Relaxed surfaces of Rh2Ni17O20 (P-1)

Miller indices refer to the conventional cell with roughly a = 5.1 Å, b = 5.2 Å, c = 14.2 Å, alpha = 93.5°, beta = 93.5°, gamma = 80.4°. A slab's termination, or an adsorbate's site, needn't be the most stable one. Unless it was free, the lattice is the bulk crystal's, which may come from another functional.

A (11-6) slab with H added as an adsorbate (HNi68O80Rh8, net moment 7 μB), relaxed in r2SCAN+U with the first 39 atoms held:
157
Lattice="6.631 0 0 0.1278 26.5043 0 0 0 20.9115" pbc="T T F"
O 6.64 6.632 5.756
O 0.003 0 6.026
Ni 2.006 0.684 6.014
O 3.977 1.089 6.028
Rh 5.872 1.987 5.963
O 1.137 2.614 6.006
Rh 0.712 4.686 5.962
Ni 4.694 5.986 6.037
O 2.73 25.11 6.04
O 5.466 4.025 6.057
O 2.653 5.531 6.084
Ni 1.939 7.374 6.091
O 4.074 8.016 6.098
Ni 6.061 8.601 6.129
O 1.366 9.33 6.096
Ni 3.387 10.001 6.067
O 5.383 10.659 6.096
Ni 0.719 11.299 6.124
O 2.721 11.972 6.133
O 0.079 13.28 6.136
O 5.406 17.22 6.139
O 2.759 18.532 6.126
Ni 4.746 19.197 6.136
O 0.109 19.851 6.107
Ni 2.096 20.512 6.12
O 4.087 21.17 6.087
Ni 6.077 21.829 6.101
O 1.436 22.485 6.073
Ni 3.419 23.148 6.084
O 5.43 23.799 6.053
Ni 0.781 24.467 6.066
Ni 4.74 25.744 6.056
Ni 4.719 12.62 6.158
Ni 2.072 13.934 6.177
O 4.071 14.592 6.158
Ni 6.06 15.254 6.175
O 1.424 15.903 6.159
Ni 3.412 16.566 6.17
Ni 0.763 17.879 6.157
O 0.739 4.517 7.944
Ni 3.948 1.314 8.032
O 5.943 1.975 7.985
Ni 1.391 2.615 8.029
O 1.983 0.642 8.087
Ni 5.299 3.997 8.068
Rh 2.643 5.306 8.09
O 4.542 5.957 8.104
Rh 4.061 7.991 8.149
O 3.386 9.916 8.052
Ni 1.446 22.512 8.141
O 3.437 23.176 8.14
Ni 5.427 23.83 8.126
O 0.783 24.501 8.122
Ni 2.774 25.159 8.099
O 4.771 25.814 8.124
Ni 6.755 26.476 8.082
O 3.332 3.351 8.207
O 2.159 7.33 8.15
O 5.989 8.77 8.2
Ni 1.412 9.305 8.174
Ni 5.332 10.66 8.195
O 0.758 11.272 8.206
Ni 2.752 11.939 8.225
O 4.72 12.619 8.229
Ni 0.095 13.276 8.203
O 2.109 13.946 8.223
Ni 4.085 14.588 8.211
O 6.06 15.252 8.245
Ni 1.431 15.907 8.229
O 3.429 16.561 8.235
Ni 5.418 17.229 8.215
O 0.782 17.893 8.214
Ni 2.769 18.549 8.196
O 4.758 19.217 8.191
Ni 0.118 19.869 8.178
O 2.109 20.534 8.177
Ni 4.098 21.192 8.157
O 6.09 21.854 8.16
O 0.005 0.014 10.176
Ni 1.999 0.659 10.179
O 4.002 1.319 10.168
Ni 5.978 1.976 10.193
O 1.312 2.654 10.166
Ni 3.335 3.286 10.204
O 5.369 3.954 10.169
Ni 0.683 4.648 10.199
O 2.655 5.282 10.221
Ni 4.727 5.914 10.208
Ni 2.025 7.279 10.232
O 2.712 12.052 10.23
O 0.086 13.202 10.207
O 1.452 22.544 10.234
Ni 3.443 23.199 10.232
O 5.434 23.861 10.22
Ni 0.792 24.518 10.214
O 2.777 25.186 10.198
Ni 4.773 25.837 10.195
O 4.063 7.81 10.257
Rh 6.001 8.581 10.271
O 1.28 9.224 10.287
Rh 0.796 11.264 10.329
Ni 4.717 12.568 10.342
O 1.449 15.929 10.33
Ni 3.434 16.593 10.328
O 5.421 17.265 10.289
Ni 0.785 17.909 10.312
O 2.777 18.578 10.289
Ni 4.764 19.239 10.284
O 0.123 19.903 10.271
Ni 2.114 20.556 10.269
O 4.101 21.225 10.252
Ni 6.094 21.876 10.253
O 0.05 6.623 10.358
O 5.51 10.587 10.359
Ni 2.051 13.934 10.353
O 4.126 14.605 10.422
Ni 6.119 15.245 10.381
Ni 4.003 1.299 12.234
Ni 1.359 2.614 12.23
Ni 5.345 3.92 12.246
Ni 0.148 26.494 12.24
O 2.009 0.66 12.252
O 5.993 1.966 12.252
O 3.352 3.276 12.275
O 0.71 4.582 12.277
Ni 2.703 5.235 12.28
O 4.679 5.879 12.319
Ni 0.055 6.534 12.34
O 2.07 7.233 12.335
Ni 4.041 7.834 12.296
O 5.988 8.53 12.344
Ni 1.378 9.155 12.323
Ni 2.778 18.607 12.345
Ni 0.141 19.924 12.327
O 2.125 20.592 12.34
Ni 4.115 21.241 12.31
O 6.105 21.906 12.325
Ni 1.465 22.555 12.291
O 3.451 23.223 12.305
Ni 5.445 23.869 12.275
O 0.802 24.539 12.286
Ni 2.797 25.184 12.254
O 4.786 25.849 12.273
Ni 5.442 10.721 12.375
O 0.784 11.042 12.358
O 4.581 12.555 12.375
O 2.283 13.981 12.382
O 6.088 15.488 12.39
Ni 1.424 15.891 12.397
O 3.427 16.585 12.386
Ni 5.45 17.334 12.356
O 0.828 17.971 12.374
O 4.761 19.281 12.359
Rh 4.19 14.603 12.452
Rh 2.663 11.967 12.566
O 3.418 9.848 12.816
H 3.409 9.861 13.781

A (11-6) slab with H added as an adsorbate (HNi68O80Rh8, net moment 7 μB), relaxed in r2SCAN+U with the first 39 atoms held:
157
Lattice="6.631 0 0 0.1278 26.5043 0 0 0 20.9115" pbc="T T F"
O 6.64 6.632 5.756
O 0.003 0 6.026
Ni 2.006 0.684 6.014
O 3.977 1.089 6.028
Rh 5.872 1.987 5.963
O 1.137 2.614 6.006
Rh 0.712 4.686 5.962
Ni 4.694 5.986 6.037
O 2.73 25.11 6.04
O 5.466 4.025 6.057
O 2.653 5.531 6.084
Ni 1.939 7.374 6.091
O 4.074 8.016 6.098
Ni 6.061 8.601 6.129
O 1.366 9.33 6.096
Ni 3.387 10.001 6.067
O 5.383 10.659 6.096
Ni 0.719 11.299 6.124
O 2.721 11.972 6.133
O 0.079 13.28 6.136
O 5.406 17.22 6.139
O 2.759 18.532 6.126
Ni 4.746 19.197 6.136
O 0.109 19.851 6.107
Ni 2.096 20.512 6.12
O 4.087 21.17 6.087
Ni 6.077 21.829 6.101
O 1.436 22.485 6.073
Ni 3.419 23.148 6.084
O 5.43 23.799 6.053
Ni 0.781 24.467 6.066
Ni 4.74 25.744 6.056
Ni 4.719 12.62 6.158
Ni 2.072 13.934 6.177
O 4.071 14.592 6.158
Ni 6.06 15.254 6.175
O 1.424 15.903 6.159
Ni 3.412 16.566 6.17
Ni 0.763 17.879 6.157
O 0.741 4.518 7.943
Ni 3.95 1.317 8.033
O 5.944 1.975 7.986
Ni 1.393 2.617 8.03
O 1.984 0.642 8.087
Ni 5.302 3.999 8.07
Rh 2.645 5.307 8.09
O 4.544 5.957 8.102
Rh 4.064 7.988 8.15
O 3.384 9.918 8.05
Ni 1.447 22.514 8.142
O 3.437 23.176 8.141
Ni 5.427 23.832 8.127
O 0.783 24.501 8.123
Ni 2.775 25.161 8.1
O 4.772 25.814 8.125
Ni 6.756 26.478 8.083
O 3.335 3.354 8.208
O 2.16 7.334 8.153
O 5.994 8.766 8.189
Ni 1.416 9.294 8.178
Ni 5.324 10.652 8.193
O 0.769 11.259 8.244
Ni 2.754 11.94 8.225
O 4.718 12.622 8.227
Ni 0.091 13.282 8.199
O 2.103 13.949 8.22
Ni 4.082 14.588 8.211
O 6.057 15.253 8.243
Ni 1.431 15.91 8.228
O 3.429 16.561 8.235
Ni 5.418 17.232 8.214
O 0.781 17.893 8.215
Ni 2.768 18.551 8.197
O 4.757 19.216 8.192
Ni 0.118 19.871 8.179
O 2.109 20.533 8.178
Ni 4.098 21.194 8.158
O 6.09 21.853 8.16
O 0.007 0.016 10.177
Ni 2.002 0.663 10.18
O 4.005 1.322 10.168
Ni 5.982 1.981 10.196
O 1.316 2.657 10.166
Ni 3.34 3.291 10.206
O 5.375 3.959 10.17
Ni 0.688 4.653 10.203
O 2.659 5.283 10.216
Ni 4.736 5.918 10.216
Ni 2.031 7.279 10.231
O 4.08 7.803 10.244
O 2.684 12.074 10.231
O 0.07 13.221 10.204
O 1.452 22.543 10.235
Ni 3.444 23.201 10.234
O 5.435 23.861 10.221
Ni 0.793 24.521 10.215
O 2.779 25.187 10.198
Ni 4.775 25.841 10.197
Rh 6.014 8.587 10.266
O 1.274 9.267 10.312
O 5.501 10.599 10.327
Rh 0.766 11.305 10.32
Ni 4.702 12.561 10.34
O 1.446 15.931 10.33
Ni 3.434 16.593 10.328
O 5.42 17.263 10.29
Ni 0.786 17.911 10.314
O 2.777 18.575 10.292
Ni 4.764 19.239 10.286
O 0.123 19.901 10.273
Ni 2.114 20.558 10.271
O 4.102 21.223 10.253
Ni 6.094 21.878 10.254
O 0.061 6.637 10.357
Ni 2.05 13.948 10.359
O 4.123 14.601 10.422
Ni 6.111 15.257 10.375
Ni 4.007 1.308 12.236
Ni 1.364 2.624 12.232
Ni 0.151 26.501 12.241
O 2.012 0.664 12.252
O 5.996 1.973 12.253
O 3.359 3.284 12.274
Ni 5.351 3.938 12.25
O 0.716 4.589 12.274
Ni 2.717 5.248 12.281
O 4.69 5.907 12.318
Ni 0.057 6.554 12.341
O 2.062 7.208 12.311
Ni 4.015 7.909 12.3
O 6.044 8.582 12.325
Ni 1.541 9.153 12.311
Ni 5.204 10.497 12.334
Ni 2.778 18.605 12.347
Ni 0.141 19.922 12.33
O 2.125 20.588 12.34
Ni 4.115 21.241 12.311
O 6.105 21.903 12.326
Ni 1.466 22.558 12.292
O 3.452 23.222 12.306
Ni 5.447 23.873 12.276
O 0.804 24.54 12.286
Ni 2.799 25.189 12.255
O 4.788 25.852 12.273
O 0.617 11.348 12.399
O 4.616 12.518 12.368
O 2.279 13.959 12.392
O 6.087 15.467 12.387
Ni 1.429 15.88 12.398
O 3.433 16.564 12.387
Ni 5.452 17.322 12.359
O 0.829 17.963 12.376
O 4.76 19.272 12.36
Rh 4.186 14.58 12.45
Rh 2.72 11.901 12.555
H 0.225 12.217 12.604
O 3.356 9.821 12.698

A (11-6) slab with H added as an adsorbate (HNi68O80Rh8, net moment 9 μB), relaxed in r2SCAN+U with the first 39 atoms held:
157
Lattice="6.631 0 0 0.1278 26.5043 0 0 0 20.9115" pbc="T T F"
O 6.64 6.632 5.756
O 0.003 0 6.026
Ni 2.006 0.684 6.014
O 3.977 1.089 6.028
Rh 5.872 1.987 5.963
O 1.137 2.614 6.006
Rh 0.712 4.686 5.962
Ni 4.694 5.986 6.037
O 2.73 25.11 6.04
O 5.466 4.025 6.057
O 2.653 5.531 6.084
Ni 1.939 7.374 6.091
O 4.074 8.016 6.098
Ni 6.061 8.601 6.129
O 1.366 9.33 6.096
Ni 3.387 10.001 6.067
O 5.383 10.659 6.096
Ni 0.719 11.299 6.124
O 2.721 11.972 6.133
O 0.079 13.28 6.136
O 5.406 17.22 6.139
O 2.759 18.532 6.126
Ni 4.746 19.197 6.136
O 0.109 19.851 6.107
Ni 2.096 20.512 6.12
O 4.087 21.17 6.087
Ni 6.077 21.829 6.101
O 1.436 22.485 6.073
Ni 3.419 23.148 6.084
O 5.43 23.799 6.053
Ni 0.781 24.467 6.066
Ni 4.74 25.744 6.056
Ni 4.719 12.62 6.158
Ni 2.072 13.934 6.177
O 4.071 14.592 6.158
Ni 6.06 15.254 6.175
O 1.424 15.903 6.159
Ni 3.412 16.566 6.17
Ni 0.763 17.879 6.157
O 0.74 4.521 7.942
Ni 3.949 1.321 8.034
O 5.943 1.978 7.985
Ni 1.392 2.62 8.032
O 1.983 0.644 8.088
Ni 5.301 4.004 8.072
Rh 2.643 5.311 8.092
O 4.54 5.969 8.102
O 3.381 9.936 8.055
Ni 1.445 22.514 8.142
O 3.436 23.175 8.142
Ni 5.426 23.833 8.127
O 0.782 24.501 8.123
Ni 2.774 25.163 8.1
O 4.771 25.815 8.125
Ni 6.755 26.481 8.083
O 3.335 3.358 8.21
O 2.159 7.335 8.15
Rh 4.061 7.993 8.151
O 5.995 8.765 8.183
Ni 1.409 9.292 8.172
Ni 5.34 10.651 8.19
O 0.785 11.284 8.199
Ni 2.756 11.915 8.197
O 4.704 12.591 8.237
Ni 0.098 13.277 8.201
O 2.104 13.903 8.24
Ni 4.083 14.587 8.224
O 6.085 15.257 8.238
Ni 1.434 15.903 8.228
O 3.418 16.573 8.23
Ni 5.414 17.228 8.214
O 0.779 17.888 8.217
Ni 2.766 18.548 8.199
O 4.756 19.215 8.194
Ni 0.116 19.869 8.179
O 2.106 20.532 8.18
Ni 4.096 21.193 8.158
O 6.088 21.852 8.161
O 0.004 0.02 10.177
Ni 1.999 0.669 10.181
O 4.003 1.327 10.168
Ni 5.979 1.989 10.198
O 1.313 2.663 10.167
Ni 3.337 3.299 10.21
O 5.372 3.966 10.17
Ni 0.685 4.662 10.208
O 2.655 5.291 10.218
Ni 4.729 5.928 10.222
Ni 2.027 7.287 10.237
O 4.073 7.814 10.237
O 0.133 13.223 10.212
O 1.449 22.542 10.236
Ni 3.44 23.203 10.233
O 5.432 23.861 10.221
Ni 0.791 24.525 10.215
O 2.776 25.189 10.199
Ni 4.772 25.846 10.197
Rh 6.008 8.589 10.264
O 1.278 9.243 10.264
O 5.536 10.613 10.32
Rh 0.801 11.27 10.32
Ni 4.775 12.608 10.342
O 4.112 14.591 10.277
O 1.432 15.906 10.345
Ni 3.437 16.569 10.328
O 5.417 17.257 10.295
Ni 0.78 17.905 10.31
O 2.771 18.565 10.301
Ni 4.758 19.236 10.284
O 0.119 19.895 10.274
Ni 2.11 20.555 10.271
O 4.098 21.221 10.254
Ni 6.091 21.878 10.253
O 0.053 6.64 10.359
Ni 2.084 13.962 10.356
Ni 6.075 15.233 10.36
O 2.702 12.054 10.47
Ni 0.021 0.006 12.241
Ni 4.004 1.319 12.237
Ni 1.362 2.64 12.234
O 2.009 0.672 12.252
O 5.994 1.983 12.253
O 3.355 3.297 12.276
Ni 5.346 3.955 12.253
O 0.713 4.606 12.278
Ni 2.715 5.277 12.287
O 4.683 5.921 12.317
Ni 0.049 6.576 12.345
O 2.073 7.252 12.317
Ni 4.01 7.969 12.282
O 5.991 8.567 12.32
Ni 1.493 9.204 12.318
O 0.8 11.055 12.329
Ni 0.134 19.927 12.328
O 2.117 20.587 12.341
Ni 4.109 21.246 12.311
O 6.101 21.904 12.325
Ni 1.461 22.563 12.291
O 3.448 23.224 12.305
Ni 5.443 23.879 12.275
O 0.8 24.544 12.285
Ni 2.796 25.197 12.255
O 4.785 25.858 12.272
Ni 5.39 10.609 12.381
Rh 2.747 11.894 12.446
O 4.629 12.548 12.362
O 2.378 13.934 12.446
O 6.042 15.471 12.411
Ni 1.405 15.914 12.393
O 3.405 16.561 12.392
Ni 5.43 17.335 12.36
O 0.817 17.952 12.375
Ni 2.77 18.609 12.354
O 4.755 19.274 12.361
O 3.421 9.97 12.637
Rh 4.197 14.599 12.586
H 4.253 14.587 14.119

A (11-6) slab with H added as an adsorbate (HNi68O80Rh8, net moment 7 μB), relaxed in r2SCAN+U with the first 39 atoms held:
157
Lattice="6.631 0 0 0.1278 26.5043 0 0 0 20.9115" pbc="T T F"
O 6.64 6.632 5.756
O 0.003 0 6.026
Ni 2.006 0.684 6.014
O 3.977 1.089 6.028
Rh 5.872 1.987 5.963
O 1.137 2.614 6.006
Rh 0.712 4.686 5.962
Ni 4.694 5.986 6.037
O 2.73 25.11 6.04
O 5.466 4.025 6.057
O 2.653 5.531 6.084
Ni 1.939 7.374 6.091
O 4.074 8.016 6.098
Ni 6.061 8.601 6.129
O 1.366 9.33 6.096
Ni 3.387 10.001 6.067
O 5.383 10.659 6.096
Ni 0.719 11.299 6.124
O 2.721 11.972 6.133
O 0.079 13.28 6.136
O 5.406 17.22 6.139
O 2.759 18.532 6.126
Ni 4.746 19.197 6.136
O 0.109 19.851 6.107
Ni 2.096 20.512 6.12
O 4.087 21.17 6.087
Ni 6.077 21.829 6.101
O 1.436 22.485 6.073
Ni 3.419 23.148 6.084
O 5.43 23.799 6.053
Ni 0.781 24.467 6.066
Ni 4.74 25.744 6.056
Ni 4.719 12.62 6.158
Ni 2.072 13.934 6.177
O 4.071 14.592 6.158
Ni 6.06 15.254 6.175
O 1.424 15.903 6.159
Ni 3.412 16.566 6.17
Ni 0.763 17.879 6.157
O 0.744 4.519 7.942
Ni 3.951 1.319 8.032
O 5.945 1.977 7.985
Ni 1.395 2.618 8.03
O 1.985 0.643 8.086
Ni 5.304 4.001 8.07
Rh 2.647 5.308 8.09
O 4.544 5.966 8.1
O 2.164 7.332 8.149
Rh 4.065 7.992 8.149
O 3.383 9.932 8.055
Ni 1.446 22.516 8.141
O 3.437 23.177 8.14
Ni 5.427 23.834 8.126
O 0.784 24.503 8.122
Ni 2.776 25.163 8.099
O 4.772 25.816 8.124
Ni 6.757 26.48 8.082
O 3.338 3.355 8.208
O 5.997 8.765 8.182
Ni 1.413 9.292 8.171
Ni 5.339 10.651 8.194
O 0.783 11.283 8.203
Ni 2.756 11.915 8.199
O 4.698 12.592 8.241
Ni 0.087 13.277 8.202
O 2.1 13.904 8.239
Ni 4.077 14.586 8.234
O 6.074 15.255 8.245
Ni 1.428 15.906 8.228
O 3.416 16.572 8.233
Ni 5.411 17.225 8.215
O 0.776 17.892 8.214
Ni 2.767 18.548 8.198
O 4.757 19.216 8.193
Ni 0.115 19.873 8.176
O 2.107 20.534 8.178
Ni 4.096 21.194 8.157
O 6.089 21.855 8.159
O 0.008 0.019 10.176
Ni 2.004 0.668 10.18
O 4.007 1.324 10.167
Ni 5.985 1.985 10.196
O 1.319 2.658 10.166
Ni 3.344 3.294 10.207
O 5.379 3.96 10.168
Ni 0.694 4.654 10.205
O 2.666 5.283 10.216
Ni 4.74 5.919 10.217
Ni 2.039 7.277 10.233
O 4.086 7.805 10.234
O 0.111 13.214 10.212
O 1.451 22.548 10.233
Ni 3.443 23.207 10.231
O 5.434 23.866 10.219
Ni 0.794 24.527 10.213
O 2.779 25.191 10.197
Ni 4.775 25.846 10.195
Rh 6.022 8.578 10.26
O 1.294 9.235 10.264
O 5.544 10.598 10.32
Rh 0.806 11.263 10.322
Ni 2.047 13.961 10.339
O 4.073 14.585 10.287
O 1.425 15.927 10.337
Ni 3.438 16.569 10.336
O 5.415 17.262 10.299
Ni 0.776 17.923 10.297
O 2.771 18.574 10.297
Ni 4.759 19.241 10.283
O 0.119 19.907 10.27
Ni 2.113 20.562 10.268
O 4.1 21.227 10.252
Ni 6.092 21.885 10.25
O 0.067 6.628 10.354
Ni 4.769 12.613 10.362
Ni 6.064 15.239 10.39
O 2.7 12.062 10.477
Ni 0.025 0.006 12.24
Ni 4.01 1.316 12.235
Ni 1.369 2.632 12.232
O 2.015 0.67 12.251
O 6 1.978 12.252
O 3.363 3.289 12.275
Ni 5.355 3.945 12.25
O 0.723 4.594 12.277
Ni 2.727 5.262 12.284
O 4.696 5.907 12.314
Ni 0.065 6.557 12.34
O 2.091 7.231 12.315
Ni 4.036 7.94 12.276
O 6.019 8.541 12.318
Ni 1.508 9.167 12.318
O 0.829 11.023 12.336
Ni 2.787 18.634 12.349
Ni 0.134 19.947 12.324
O 2.121 20.603 12.339
Ni 4.114 21.258 12.308
O 6.103 21.916 12.323
Ni 1.465 22.571 12.289
O 3.452 23.231 12.304
Ni 5.447 23.885 12.274
O 0.804 24.548 12.284
Ni 2.8 25.199 12.254
O 4.789 25.859 12.272
Ni 5.428 10.578 12.384
Rh 2.801 11.795 12.437
O 4.662 12.51 12.385
O 2.127 13.897 12.445
O 6.087 15.472 12.411
Ni 1.433 16.047 12.368
O 3.411 16.604 12.408
Ni 5.427 17.333 12.361
O 0.813 17.992 12.37
O 4.764 19.289 12.36
Rh 4.227 14.582 12.624
O 3.469 9.914 12.661
H 1.33 13.737 12.972

A (11-6) slab with H added as an adsorbate (HNi68O80Rh8, net moment 7 μB), relaxed in r2SCAN+U with the first 39 atoms held:
157
Lattice="6.631 0 0 0.1278 26.5043 0 0 0 20.9115" pbc="T T F"
O 6.64 6.632 5.756
O 0.003 0 6.026
Ni 2.006 0.684 6.014
O 3.977 1.089 6.028
Rh 5.872 1.987 5.963
O 1.137 2.614 6.006
Rh 0.712 4.686 5.962
Ni 4.694 5.986 6.037
O 2.73 25.11 6.04
O 5.466 4.025 6.057
O 2.653 5.531 6.084
Ni 1.939 7.374 6.091
O 4.074 8.016 6.098
Ni 6.061 8.601 6.129
O 1.366 9.33 6.096
Ni 3.387 10.001 6.067
O 5.383 10.659 6.096
Ni 0.719 11.299 6.124
O 2.721 11.972 6.133
O 0.079 13.28 6.136
O 5.406 17.22 6.139
O 2.759 18.532 6.126
Ni 4.746 19.197 6.136
O 0.109 19.851 6.107
Ni 2.096 20.512 6.12
O 4.087 21.17 6.087
Ni 6.077 21.829 6.101
O 1.436 22.485 6.073
Ni 3.419 23.148 6.084
O 5.43 23.799 6.053
Ni 0.781 24.467 6.066
Ni 4.74 25.744 6.056
Ni 4.719 12.62 6.158
Ni 2.072 13.934 6.177
O 4.071 14.592 6.158
Ni 6.06 15.254 6.175
O 1.424 15.903 6.159
Ni 3.412 16.566 6.17
Ni 0.763 17.879 6.157
O 0.737 4.52 7.941
Ni 3.947 1.324 8.033
O 5.942 1.975 7.986
Ni 1.391 2.621 8.031
O 1.982 0.642 8.087
Ni 5.299 4.006 8.072
Rh 2.64 5.311 8.092
O 4.536 5.967 8.101
O 2.154 7.332 8.15
O 3.375 9.933 8.054
Ni 1.447 22.516 8.141
O 3.438 23.173 8.142
Ni 5.427 23.835 8.126
O 0.783 24.5 8.123
Ni 2.775 25.165 8.099
O 4.771 25.813 8.125
Ni 6.755 26.483 8.082
O 3.333 3.355 8.21
Rh 4.055 7.993 8.151
O 5.989 8.764 8.18
Ni 1.403 9.293 8.174
Ni 5.333 10.65 8.192
O 0.781 11.285 8.197
Ni 2.75 11.915 8.203
O 4.698 12.593 8.235
Ni 0.093 13.271 8.201
O 2.1 13.908 8.236
Ni 4.081 14.581 8.221
O 6.086 15.266 8.237
Ni 1.444 15.901 8.225
O 3.43 16.581 8.23
Ni 5.423 17.223 8.216
O 0.78 17.892 8.219
Ni 2.77 18.549 8.198
O 4.763 19.208 8.202
Ni 0.121 19.87 8.178
O 2.111 20.532 8.181
Ni 4.099 21.193 8.158
O 6.09 21.85 8.162
O 0.004 0.018 10.176
Ni 1.998 0.672 10.18
O 4.001 1.325 10.168
Ni 5.977 1.991 10.197
O 1.31 2.66 10.167
Ni 3.333 3.301 10.209
O 5.367 3.964 10.17
Ni 0.679 4.664 10.209
O 2.648 5.288 10.217
Ni 4.721 5.928 10.224
Ni 2.016 7.288 10.238
O 4.06 7.81 10.235
O 0.099 13.222 10.212
O 4.126 14.605 10.25
O 1.453 22.542 10.236
Ni 3.444 23.206 10.231
O 5.434 23.86 10.221
Ni 0.792 24.529 10.213
O 2.777 25.188 10.198
Ni 4.772 25.849 10.195
Rh 5.995 8.586 10.263
O 1.264 9.244 10.266
O 5.513 10.606 10.312
Rh 0.779 11.266 10.322
Ni 6.105 15.203 10.335
O 1.449 15.939 10.333
Ni 3.464 16.571 10.32
O 5.449 17.223 10.347
Ni 0.793 17.906 10.31
O 2.785 18.573 10.305
Ni 4.77 19.235 10.285
O 0.125 19.894 10.279
Ni 2.118 20.559 10.268
O 4.105 21.218 10.255
Ni 6.096 21.882 10.252
O 0.045 6.636 10.358
Ni 4.741 12.601 10.354
Ni 2.078 13.961 10.37
O 2.683 12.052 10.478
Ni 0.02 0.013 12.24
Ni 4.002 1.325 12.236
Ni 1.358 2.644 12.233
O 2.008 0.671 12.251
O 5.991 1.981 12.253
O 3.349 3.295 12.275
Ni 5.34 3.959 12.253
O 0.707 4.603 12.279
Ni 2.707 5.282 12.287
O 4.673 5.915 12.316
Ni 0.036 6.579 12.344
O 2.057 7.249 12.315
Ni 3.989 7.983 12.281
O 5.974 8.559 12.317
Ni 1.471 9.208 12.325
O 0.751 11.053 12.331
Ni 0.145 19.941 12.329
O 2.125 20.589 12.345
Ni 4.118 21.262 12.308
O 6.106 21.909 12.325
Ni 1.466 22.573 12.291
O 3.452 23.227 12.304
Ni 5.446 23.889 12.274
O 0.803 24.545 12.284
Ni 2.797 25.204 12.253
O 4.785 25.858 12.272
Ni 5.343 10.603 12.377
O 4.583 12.536 12.375
O 2.237 14.004 12.408
O 6.25 15.208 12.446
Ni 1.553 15.972 12.373
O 3.501 16.662 12.402
Ni 5.427 17.366 12.377
O 0.79 17.931 12.394
Ni 2.783 18.631 12.352
O 4.778 19.288 12.363
Rh 2.694 11.888 12.459
Rh 4.145 14.578 12.568
O 3.394 9.95 12.661
H 6.583 14.333 12.706
